Relaxed surfaces of AuLiZn4Si4F30 (P-1)

Miller indices refer to the conventional cell with roughly a = 8.6 Å, b = 8.4 Å, c = 7.1 Å, alpha = 113.3°, beta = 109.4°, gamma = 80.6°. A slab's termination, or an adsorbate's site, needn't be the most stable one. Unless it was free, the lattice is the bulk crystal's, which may come from another functional.

A (120) slab (3 Au, 90 F, 3 Li, 12 Si and 12 Zn atoms), relaxed in r2SCAN:
120
Lattice="7.0877 0 0 2.4856 17.8092 0 0 0 24.8474" pbc="T T F"
F 0.376 0.562 6.988
F 3.575 4.013 7.224
F 3.132 11.037 7.159
F 6.528 14.601 7.205
F 6.946 7.734 7.379
F 7.793 17.347 8.146
F 3.041 16.004 8.25
F 3.275 8.928 8.268
F 8.291 10.242 8.322
F 7.11 5.575 8.416
F 4.599 13.842 8.447
F 3.701 1.953 8.464
F 1.628 3.236 8.454
F 5.055 6.814 8.531
F 6.657 12.582 8.451
Si 3.321 3.537 8.738
Si 2.876 10.555 8.675
Au 9.554 17.776 8.729
Zn 6.464 10.658 8.837
Si 6.259 14.255 8.75
Si 6.683 7.182 8.869
Li 3.62 0.017 9.014
Zn 6.916 3.742 9.044
Zn 3.154 7.114 9.024
Zn 2.746 14.074 8.991
F 4.545 10.881 9.06
F 2.435 12.168 9.142
F 6.473 1.734 9.19
F 4.973 3.909 9.193
F 2.88 5.17 9.187
F 7.936 14.525 9.156
F 5.85 15.81 9.169
F 1.732 0.41 9.319
F 1.22 7.458 9.329
F 6.232 8.748 9.421
F 2.638 10.099 10.256
F 3.044 3.155 10.402
F 6.015 13.783 10.404
F 6.427 6.606 10.481
F 9.176 17.168 10.54
F 7.142 11.19 10.715
F 4.073 0.392 10.818
F 3.2 14.594 10.829
F 7.418 3.87 10.929
F 3.689 7.461 10.888
F 4.942 10.029 11.749
F 6.709 16.096 11.925
F 0.447 1.728 12.002
F 5.485 2.979 11.995
F 3.821 5.367 12.017
F 1.756 6.557 12.015
F 7.334 8.749 11.969
F 3.318 12.477 11.958
F 8.344 13.702 11.957
F 4.629 17.316 11.952
Zn 3.531 3.388 12.319
Si 6.244 17.68 12.346
Li 3.119 10.483 12.424
Au 6.663 10.483 12.424
Si 2.881 14.01 12.39
Zn 6.428 14.195 12.358
Si 7.082 3.287 12.502
Zn 6.898 6.771 12.49
Si 3.357 6.957 12.457
Zn 2.708 17.579 12.529
F 3.306 1.429 12.846
F 4.483 14.41 12.833
F 2.417 15.599 12.83
F 5.356 0.178 12.852
F 1.61 3.65 12.896
F 6.617 4.87 12.922
F 4.982 7.264 12.89
F 2.92 8.489 12.89
F 5.992 12.217 12.879
F 8.384 10.938 13.098
F 5.908 17.096 13.918
F 6.768 2.765 14.029
F 3.039 6.372 14.018
F 2.55 13.505 13.96
F 6.184 9.777 14.132
F 4.15 3.798 14.308
F 0.709 0.003 14.446
F 7.312 7.183 14.444
F 6.899 14.361 14.367
F 3.601 10.868 14.591
F 7.094 12.219 15.426
F 2.021 2.747 15.529
F 5.018 13.509 15.518
F 4.367 1.423 15.658
F 7.476 5.156 15.679
F 5.39 6.442 15.691
F 3.803 8.798 15.705
F 3.359 15.796 15.66
F 8.353 17.057 15.654
Li 7.221 3.14 15.833
F 1.693 10.086 15.788
Zn 3.085 13.852 15.824
Zn 6.41 17.224 15.803
Zn 3.493 6.892 15.856
Zn 6.863 10.309 16.01
Si 6.643 13.785 15.979
Au 3.772 3.191 16.118
Si 7.067 6.711 16.097
Si 2.917 17.429 16.109
Si 3.363 10.411 16.172
F 8.272 14.153 16.316
F 7.14 1.204 16.384
F 1.639 7.124 16.401
F 6.669 8.385 16.397
F 6.216 15.391 16.431
F 4.611 17.73 16.394
F 5.035 10.724 16.526
F 3.198 4.963 16.598
F 2.964 12.038 16.58
F 5.533 3.619 16.701
F 6.38 13.233 17.468
F 6.799 6.366 17.643
F 2.663 16.953 17.623
F 3.107 9.93 17.688
F 3.377 2.595 17.859

A (2-10) slab (3 Au, 90 F, 3 Li, 12 Si and 12 Zn atoms), relaxed in r2SCAN:
120
Lattice="7.0877 0 0 2.4921 17.8389 0 0 0 24.8248" pbc="T T F"
F 3.486 4.285 6.981
F 6.591 7.82 7.184
F 6.267 14.914 7.187
F 7.091 0.662 7.268
F 2.907 11.529 7.291
F 2.583 2.095 8.202
F 1.111 4.406 8.164
F 5.591 12.926 8.321
F 4.153 14.911 8.293
F 4.504 7.86 8.399
F 2.204 9.52 8.407
F 4.993 0.686 8.469
F 5.95 5.893 8.488
F 7.91 11.475 8.47
F 8.906 16.578 8.508
Au 2.869 3.925 8.722
Si 6.186 7.516 8.708
Si 5.819 14.586 8.701
Si 6.675 0.438 8.805
Si 2.47 11.173 8.797
Zn 2.285 14.699 8.826
Zn 3.154 0.292 9.034
Li 6.467 4.054 9.019
Zn 2.652 7.737 9.026
Zn 6.019 11.127 8.985
F 6.398 9.202 9.113
F 7.486 14.266 9.135
F 6.033 16.247 9.141
F 6.89 2.034 9.222
F 3.156 5.753 9.23
F 7.854 7.242 9.165
F 4.079 10.775 9.246
F 1.221 0.026 9.253
F 4.623 3.425 9.268
F 2.69 12.799 9.298
F 5.386 14.291 10.275
F 5.772 7.313 10.376
F 2.026 10.801 10.43
F 6.231 0.101 10.457
F 2.247 3.577 10.534
F 2.835 15.301 10.717
F 3.414 1.025 10.839
F 6.713 4.577 10.809
F 3.048 8.068 10.912
F 6.336 11.669 10.854
F 8.801 13.086 11.84
F 7.438 15.43 11.802
F 5.947 2.604 11.917
F 4.589 4.574 11.943
F 5.158 16.859 11.947
F 1.301 1.011 11.99
F 2.28 6.078 11.996
F 8.021 8.075 12
F 5.581 9.691 11.954
F 4.21 11.645 12.004
Si 6.212 4.232 12.331
Zn 6.046 7.758 12.302
Si 2.901 0.594 12.403
Zn 6.431 0.75 12.38
Zn 2.3 11.166 12.445
Si 5.829 11.322 12.422
Li 5.611 14.877 12.412
Au 9.155 14.877 12.412
Zn 2.685 4.158 12.523
Si 2.519 7.684 12.493
F 4.521 0.271 12.821
F 0.71 3.84 12.825
F 6.451 5.838 12.829
F 7.43 10.905 12.835
F 3.15 2.225 12.871
F 4.142 7.342 12.882
F 2.784 9.311 12.908
F 6.065 12.896 12.878
F 3.785 14.325 13.023
F 2.421 16.669 12.985
F 5.683 3.848 13.913
F 2.395 0.247 13.971
F 2.017 7.338 14.016
F 5.317 10.891 13.986
F 8.388 14.453 14.108
F 6.484 8.339 14.29
F 6.705 1.115 14.395
F 2.958 4.603 14.449
F 2.5 11.815 14.368
F 5.836 15.464 14.55
F 8.532 16.956 15.527
F 4.652 1.141 15.579
F 5.574 6.163 15.594
F 4.108 8.491 15.557
F 1.841 9.882 15.603
F 7.509 11.889 15.572
F 2.332 2.713 15.712
F 0.876 4.674 15.66
F 5.19 13.507 15.684
F 3.737 15.488 15.69
Zn 2.711 0.788 15.84
Zn 6.078 4.178 15.798
Li 2.263 7.861 15.806
Zn 5.576 11.624 15.791
Si 6.261 0.742 16.027
Si 2.055 11.478 16.02
Zn 8.937 15.056 15.999
Si 2.545 4.399 16.116
Au 5.861 7.991 16.103
Si 5.403 15.168 16.124
F 2.78 6.022 16.337
F 2.317 13.177 16.317
F 0.82 0.44 16.355
F 6.526 2.395 16.418
F 4.227 4.056 16.426
F 3.738 11.23 16.356
F 7.069 14.843 16.532
F 5.632 16.829 16.503
F 6.148 9.821 16.623
F 7.619 7.51 16.661
F 5.824 0.387 17.534
F 2.139 4.096 17.64
F 1.639 11.254 17.557
F 4.956 14.84 17.637
F 5.244 7.631 17.844

A (11-2) slab (3 Au, 90 F, 3 Li, 12 Si and 12 Zn atoms), relaxed in r2SCAN with the first 50 atoms held:
120
Lattice="11.0799 0 0 -0.5414 11.4887 0 0 0 24.7125" pbc="T T F"
F 7.398 0.547 10.394
F 0.701 2.835 10.414
F 9.252 7.389 10.443
F 4.784 4.944 10.538
F 2.544 9.676 10.467
F 0.893 0.04 10.642
F 2.592 6.797 10.713
F 6.963 9.083 10.738
F 4.976 2.148 10.766
F 9.359 4.436 10.787
F -0.208 9.138 11.834
F 8.998 11.114 11.751
F 2.12 4.781 11.914
F 0.548 6.57 11.932
F 6.48 7.044 11.945
F 4.899 8.829 11.921
F 4.51 0.156 11.979
F 2.892 1.931 11.97
F 8.851 2.397 11.98
F 7.276 4.211 11.99
Zn 1.245 3.07 12.342
Si 2.213 6.427 12.335
Si 6.542 8.648 12.332
Zn 7.84 0.675 12.352
Si 4.54 1.827 12.38
Si 8.869 4.047 12.377
Li 5.541 5.237 12.356
Zn 9.836 7.404 12.371
Zn 3.242 9.799 12.36
Au -0.27 10.982 12.356
F 3.805 6.264 12.722
F 2.231 8.078 12.732
F 8.19 8.543 12.743
F 6.572 10.319 12.733
F 6.183 1.645 12.792
F 4.602 3.43 12.767
F 10.534 3.904 12.781
F 8.962 5.693 12.798
F 0.21 1.336 12.879
F 1.543 10.85 12.962
F 1.723 6.038 13.926
F 6.106 8.326 13.946
F 4.119 1.391 13.975
F 8.49 3.678 13.999
F 10.189 10.434 14.07
F 8.538 0.799 14.245
F 6.298 5.531 14.174
F 1.829 3.086 14.27
F 10.381 7.639 14.298
F 3.684 9.927 14.319
F 5.802 5.897 6.977
F 8.128 1.327 7.208
F 1.529 3.479 7.235
F 9.895 8.021 7.221
F 3.261 10.299 7.255
F 5.247 3.574 8.184
F 3.446 5.621 8.169
F 7.088 10.742 8.331
F 10.504 3.302 8.386
F 6.11 1.09 8.457
F 0.983 1.471 8.462
F 9.435 6.049 8.454
F 7.852 7.894 8.497
F 2.737 8.285 8.46
F 1.208 10.159 8.528
Si 7.827 0.923 8.738
Si 1.099 3.089 8.741
Au 5.276 5.42 8.731
Si 9.561 7.785 8.776
Si 2.824 9.981 8.775
Li -0.46 11.186 8.83
Zn 4.377 1.847 8.944
Zn 8.903 4.232 8.921
Zn 1.815 6.608 8.936
Zn 6.326 9.067 8.914
F 9.414 0.677 9.128
F 3.518 0.154 9.223
F 7.863 2.595 9.216
F 2.772 2.953 9.204
F 1.128 4.798 9.181
F 7.11 5.219 9.241
F 5.295 7.272 9.224
F 0.144 7.523 9.156
F 9.656 9.386 9.187
F 4.532 9.764 9.186
F 6.55 0.711 15.527
F 1.426 1.088 15.526
F 5.787 3.202 15.489
F 3.972 5.256 15.472
F 9.954 5.677 15.531
F 8.31 7.521 15.509
F 3.219 7.879 15.497
F 7.564 10.321 15.49
F 10.937 2.952 15.557
F 1.668 9.797 15.584
Zn 4.756 1.408 15.799
Zn 9.266 3.867 15.776
Zn 2.179 6.242 15.791
Zn 6.705 8.627 15.769
Si 8.258 0.493 15.937
Si 1.52 2.689 15.936
Li -0.079 10.777 15.883
Au 5.805 5.055 15.981
Si 9.983 7.386 15.972
Si 3.254 9.552 15.974
F 9.874 0.315 16.185
F 3.229 2.581 16.216
F 8.345 2.19 16.253
F 1.647 4.425 16.258
F 0.578 7.173 16.327
F 10.098 9.004 16.251
F 4.972 9.385 16.256
F 3.452 11.222 16.381
F 7.636 4.853 16.544
F 5.835 6.901 16.529
F 7.821 0.175 17.457
F 1.187 2.454 17.492
F 9.553 6.996 17.478
F 2.954 9.147 17.505
F 5.279 4.578 17.735

A (010) slab (2 Au, 60 F, 2 Li, 8 Si and 8 Zn atoms), relaxed in r2SCAN with the first 42 atoms held:
80
Lattice="7.0877 0 0 2.9102 8.1461 0 0 0 30.7764" pbc="T T F"
Si 6.684 6.473 11.517
Zn 3.144 6.336 11.617
F 7.348 2.576 11.831
F 0.459 0.185 11.955
F 8.288 6.591 12.085
F 5.463 1.279 12.482
F 6.204 7.685 12.611
F 6.402 5.294 12.736
Zn 3.52 1.534 12.95
Si 7.067 1.397 13.049
F 3.658 5.794 13.438
F 1.595 1.607 13.546
F 3.829 3.424 13.606
F 6.581 2.659 14.085
F 1.758 4.476 14.101
F 6.794 0.29 14.242
Zn 6.886 4.549 14.55
Si 3.353 4.675 14.683
F 4.139 1.098 14.897
F 7.346 6.537 14.982
F 4.981 4.812 15.174
F 4.939 7.679 15.392
F 2.895 5.891 15.696
F 3.075 3.502 15.879
Li 3.119 7.87 16.177
Au 6.663 7.87 16.177
F 7.341 4.092 16.475
F 7.521 1.703 16.658
F 8.387 8.062 16.962
F 5.435 2.783 17.18
F 3.07 1.057 17.372
F 6.277 6.496 17.457
Si 7.063 2.919 17.671
Zn 3.53 3.045 17.804
F 3.622 7.305 18.112
F 1.57 3.118 18.253
F 3.835 4.935 18.269
F 6.587 4.17 18.748
F 8.821 5.987 18.808
F 6.758 1.801 18.916
Si 3.349 6.197 19.305
Zn 6.896 6.06 19.404
F 7.36 1.225 6.846
F 3.406 6.735 7.099
F 8.151 7.934 7.669
Au 9.968 8.132 8.233
Li 3.698 0.291 8.734
F 1.772 0.168 8.823
F 3.748 2.099 8.822
F 3.587 4.479 8.789
F 6.473 1.453 9.386
F 1.651 3.152 9.417
F 2.559 6.884 9.687
Si 3.324 3.316 9.867
Zn 6.895 3.289 10.089
F 6.972 7.595 10.338
F 4.968 3.425 10.447
F 7.144 5.221 10.441
F 5.08 6.292 11.015
F 3.062 2.109 11.087
F 2.851 4.446 11.072
F 7.101 8.068 19.591
F 3.956 2.31 19.702
F 4.945 6.294 19.874
F 2.089 0.976 20.288
F 2.882 7.395 20.423
F 3.045 5.018 20.504
Zn 7.251 1.238 20.715
Si 3.723 0.999 20.823
F 7.373 5.373 21.214
F 5.356 1.2 21.3
F 7.568 3.064 21.332
F 6.374 7.95 21.863
F 3.28 2.17 22.002
F 5.436 4.155 22.017
Zn 3.541 4.07 22.117
Si 7.16 4.286 22.54
F 1.813 4.424 22.871
F 6.813 5.49 23.53
F 6.966 3.081 23.592

A (100) slab (2 Au, 60 F, 2 Li, 8 Si and 8 Zn atoms), relaxed in r2SCAN with the first 46 atoms held:
80
Lattice="7.0877 0 0 -3.3348 7.7923 0 0 0 31.5652" pbc="T T F"
F 4.26 2.195 11.344
F 2.071 6.898 11.577
Si 0.442 6.413 11.73
F -1.152 5.838 11.95
Zn 3.976 6.283 11.861
F -0.076 2.701 12.091
F 0.678 0.432 12.25
F 0.164 7.649 12.86
F 0.919 5.38 13.019
Zn 3.954 1.797 13.249
F 1.995 2.243 13.16
Si 0.4 1.668 13.38
F 5.859 1.183 13.533
F 3.671 5.886 13.766
F 4.438 3.636 13.929
F 0.094 2.952 14.453
F 0.858 0.699 14.631
F -1.316 5.384 14.837
Zn 0.609 4.791 14.931
Si 4.157 4.896 15.064
F 2.553 4.333 15.202
F 3.495 1.435 15.251
F 1.229 6.753 15.298
F 3.884 6.127 16.129
F 4.637 3.845 16.314
F 5.901 1.066 16.406
Li 0.634 0.288 16.626
Au 4.177 0.288 16.626
F -0.881 7.303 16.845
F 0.383 4.524 16.937
F 1.136 2.242 17.122
F 3.791 1.616 17.953
F 2.467 4.036 18.049
F 1.525 6.934 18
Si 0.863 3.473 18.187
Zn 4.411 3.578 18.32
F -0.752 2.985 18.414
F -2.926 7.67 18.621
F -2.162 5.417 18.798
F 0.582 4.733 19.322
F 1.349 2.483 19.485
F -0.839 7.186 19.718
Si -2.468 6.701 19.871
Zn 1.066 6.572 20.002
F 3.026 6.126 20.091
F 4.101 2.989 20.232
F -0.359 1.002 6.777
F 4.225 6.305 7.161
F 1.937 0.529 8.058
Au -3.211 7.767 8.28
F 2.055 7.213 8.473
Li 3.701 0.297 8.835
F 3.328 4.325 8.931
F 4.097 2.05 8.987
F -0.235 1.515 9.436
F -2.701 6.746 9.855
F 5.461 3.781 9.961
Si 3.801 3.279 10.059
F 2.161 2.713 10.271
Zn 0.265 3.257 10.267
F -0.017 7.386 10.485
F 0.738 5.136 10.626
F 3.537 4.425 11.311
F 4.838 0.722 20.25
F 0.591 0.132 21.029
F -1.971 5.678 21.146
F -0.924 2.49 21.3
Zn 1.031 2.066 21.362
Si 4.566 1.862 21.478
F 2.917 1.409 21.598
F 0.8 6.046 21.897
F 1.369 3.81 22.15
F 5.041 0.842 22.622
F 4.232 3.083 22.628
Zn 4.664 4.931 22.879
F 2.873 5.529 23.09
Si 1.141 5.122 23.319
F -0.597 4.707 23.375
F 0.905 6.4 24.246
F 1.487 4.064 24.478

A (100) slab (2 Au, 60 F, 2 Li, 8 Si and 8 Zn atoms), relaxed in r2SCAN with the first 34 atoms held:
80
Lattice="7.0877 0 0 -3.3348 7.7923 0 0 0 29.8918" pbc="T T F"
F 4.047 1.954 11.372
F -0.386 1.327 12.203
F -2.652 6.646 12.25
F 5.378 3.748 12.299
Si 3.774 3.185 12.437
Zn 0.233 3.289 12.57
F 2.158 2.696 12.664
F -0.016 7.381 12.87
F 0.748 5.128 13.048
F 3.492 4.445 13.572
F 4.26 2.195 13.735
F 2.071 6.898 13.968
Si 0.442 6.413 14.121
F -1.152 5.838 14.341
Zn 3.976 6.283 14.252
F -0.076 2.701 14.482
F 0.678 0.432 14.641
F 0.164 7.649 15.251
F 0.919 5.38 15.41
Zn 3.954 1.797 15.64
F 1.995 2.243 15.551
Si 0.4 1.668 15.771
F 5.859 1.183 15.924
F 3.671 5.886 16.157
F 4.438 3.636 16.32
F 0.094 2.952 16.844
F 0.858 0.699 17.021
F -1.316 5.384 17.228
Zn 0.609 4.791 17.322
Si 4.157 4.896 17.455
F 3.495 1.435 17.642
F 2.553 4.333 17.593
F 1.229 6.753 17.688
F 3.884 6.127 18.52
F 2.292 2.142 6.454
F 0.108 0.05 6.842
F 5.116 2.308 6.832
F 3.579 3.939 7.313
Zn -0.041 1.675 7.446
Si 3.574 2.211 7.403
F 3.72 0.635 7.655
F -0.436 5.554 7.996
F 0.377 3.314 8.218
F 3.189 2.465 8.986
F 1.648 5.122 9.127
Zn 3.536 4.543 9.227
Si -0.009 4.705 9.285
F -1.603 4.059 9.448
F 6.386 1.129 9.463
F 4.115 6.479 9.508
F -0.286 5.927 10.375
F 1.72 0.754 10.581
F 0.448 3.646 10.576
Au 7.074 0.005 10.856
Li 0.157 7.762 11.036
F 2.008 7.051 11.095
F 3.294 4.244 11.205
F 4.636 3.837 18.687
F 5.922 1.03 18.797
Li 0.686 0.319 18.856
Au 4.191 0.284 19.036
F 0.394 4.434 19.316
F -0.877 7.327 19.311
F 1.129 2.153 19.517
F 3.816 1.602 20.383
F 2.446 4.021 20.444
F 1.545 6.951 20.429
Si 0.851 3.376 20.607
Zn 4.394 3.537 20.665
F -0.805 2.958 20.764
F -2.346 5.616 20.906
F 0.465 4.767 21.674
F 1.279 2.527 21.896
F -2.878 7.445 22.237
Zn 0.883 6.405 22.446
Si 4.357 5.87 22.488
F 4.352 4.142 22.578
F 4.07 0.239 23.049
F 2.814 5.772 23.059
F -1.45 5.938 23.438

A (120) slab (5 Au, 150 F, 5 Li, 20 Si and 20 Zn atoms), relaxed in r2SCAN with the first 74 atoms held:
200
Lattice="7.0877 0 0 2.4856 17.8092 0 0 0 31.9715" pbc="T T F"
Si 3.353 6.957 12.477
Zn 2.719 17.593 12.556
F 1.595 3.7 12.796
F 6.581 4.882 12.821
F 4.48 14.443 12.807
F 2.41 15.606 12.792
F 5.378 0.217 12.865
F 3.293 1.431 12.86
F 4.981 7.294 12.859
F 2.895 8.493 12.856
F 5.981 12.204 12.915
F 8.387 10.998 13.046
F 6.794 2.82 13.998
F 2.58 13.549 13.979
F 5.978 17.145 14.018
F 3.075 6.425 14.066
F 4.139 3.833 14.234
F 6.277 9.807 14.175
F 7.341 7.215 14.344
F 0.748 0.092 14.43
F 3.622 10.821 14.411
F 6.924 14.305 14.392
F 2.029 2.642 15.364
F 4.435 1.436 15.494
F 7.123 12.209 15.55
F 5.038 13.423 15.545
F 7.521 5.147 15.553
F 5.435 6.347 15.551
F 3.835 8.758 15.589
F 1.734 9.94 15.614
F 3.404 15.843 15.617
F 8.421 17.006 15.603
Si 7.063 6.683 15.932
Zn 3.095 13.857 15.854
Au 3.753 3.157 15.986
Li 7.297 3.157 15.986
Zn 3.53 6.856 15.997
Si 3.349 10.346 15.968
Si 6.642 13.777 16.003
Zn 6.462 17.268 15.974
Si 2.928 17.44 16.039
Zn 6.896 10.267 16.118
F 7.072 1.167 16.418
F 1.57 7.117 16.369
F 6.587 8.28 16.354
F 4.953 10.7 16.427
F 2.869 11.914 16.422
F 8.258 14.183 16.358
F 6.156 15.365 16.383
F 4.557 17.777 16.421
F 3.07 4.878 16.477
F 5.477 3.672 16.608
F 6.758 6.222 17.541
F 3.068 9.819 17.58
F 6.369 13.303 17.56
F 2.65 16.908 17.628
F 3.366 2.481 17.737
F 3.715 14.316 17.796
F 6.917 17.699 17.906
F 0.712 3.495 17.973
F 4.014 6.979 17.954
F 7.411 10.575 17.992
F 8.692 13.125 18.926
F 4.212 4.883 19.112
F 2.128 6.097 19.107
F 4.011 11.919 19.056
F 7.097 15.631 19.115
F 5.01 16.83 19.113
F 0.925 1.432 19.151
F 5.911 2.614 19.176
F 7.582 8.517 19.179
F 5.511 9.68 19.165
Zn 7.272 6.531 19.416
Si 6.639 17.167 19.494
F 0.367 0.548 7.006
F 3.554 3.966 7.15
F 3.126 11.026 7.175
F 6.515 14.603 7.219
F 6.938 7.72 7.324
F 7.788 17.328 8.168
F 3.263 8.923 8.292
F 8.281 10.233 8.334
F 3.043 15.993 8.267
F 3.681 1.922 8.422
F 1.606 3.209 8.389
F 7.085 5.558 8.357
F 5.035 6.806 8.472
F 6.649 12.574 8.451
F 4.595 13.83 8.46
Si 3.301 3.509 8.668
Si 2.863 10.548 8.691
Au 9.548 17.762 8.749
Si 6.666 7.167 8.809
Zn 6.446 10.652 8.831
Si 6.251 14.247 8.764
Zn 6.894 3.719 8.974
Zn 3.143 7.094 9.015
Zn 2.734 14.063 8.981
F 4.949 3.889 9.122
F 2.861 5.146 9.108
F 4.529 10.874 9.085
Li 6.101 17.802 9.057
F 6.455 1.717 9.2
F 2.421 12.16 9.153
F 7.928 14.515 9.163
F 5.843 15.798 9.195
F 1.722 0.401 9.348
F 1.201 7.429 9.286
F 6.217 8.729 9.37
F 3.019 3.142 10.338
F 2.619 10.098 10.276
F 6.4 6.587 10.42
F 6.016 13.77 10.418
F 9.176 17.162 10.561
F 7.084 11.188 10.707
F 3.186 14.578 10.815
F 4.049 0.352 10.865
F 7.373 3.839 10.858
F 3.664 7.42 10.879
F 4.944 9.986 11.789
F 7.344 8.764 11.943
F 0.452 1.732 11.985
F 5.465 2.951 11.973
F 1.754 6.529 12.042
F 3.332 12.484 11.975
F 8.347 13.686 11.979
F 6.737 16.088 12.021
F 4.644 17.275 12.05
F 3.822 5.359 12.055
Zn 3.505 3.366 12.236
Zn 6.879 6.78 12.392
Li 3.104 10.469 12.353
Au 6.664 10.486 12.434
Si 2.884 14.017 12.386
Zn 6.429 14.178 12.377
Si 6.259 17.672 12.418
Si 7.066 3.294 12.454
Si 0.44 3.02 19.517
Au 3.327 13.638 19.538
Si 3.732 6.451 19.554
Zn 3.562 9.946 19.595
Si 7.107 10.106 19.586
Li 6.887 13.654 19.618
Zn 3.113 17.343 19.579
Zn 4.001 2.948 19.736
F 3.684 0.955 19.916
F 5.347 6.848 19.921
F 8.237 17.594 19.93
F 2.041 3.363 19.998
F 7.053 4.582 19.986
F 3.254 8.036 19.951
F 1.645 10.438 19.992
F 6.66 11.639 19.997
F 2.648 15.36 20.029
F 5.047 14.138 20.182
F 7.22 2.475 21.114
F 3.457 5.962 21.107
F 6.327 16.703 21.093
F 6.805 9.546 21.157
F 2.908 12.936 21.264
F 7.904 6.961 21.41
F 4.487 3.172 21.634
F 3.975 10.354 21.554
F 3.591 17.536 21.551
F 7.373 14.026 21.695
F 5.784 5.913 22.623
F 3.774 15.395 22.602
F 8.791 16.694 22.685
F 2.557 2.425 22.849
F 1.051 4.598 22.771
F 4.149 8.325 22.777
F 2.063 9.609 22.808
F 7.571 11.963 22.818
F 4.645 1.168 22.864
Li 3.89 6.321 22.914
F 5.462 13.25 22.887
Zn 0.612 2.595 22.997
Zn 7.257 10.06 22.99
Zn 6.848 17.03 22.957
Zn 3.546 13.472 23.14
Au 7.531 6.361 23.223
Si 3.74 9.876 23.207
Si 3.326 16.957 23.162
Si 4.205 2.805 23.303
Si 7.129 13.575 23.281
F 3.824 4.392 23.549
F 5.397 10.293 23.511
F 3.343 11.549 23.521
F 4.957 17.317 23.499
F 0.421 0.756 23.614
F 5.899 3.105 23.583
F 8.798 13.89 23.638
F 6.948 8.13 23.704
F 6.728 15.201 23.68
F 2.204 6.795 23.804
F 3.054 16.403 24.648
F 3.952 2.348 24.821
F 3.476 9.521 24.752
F 6.865 13.097 24.797
F 7.139 5.766 24.965
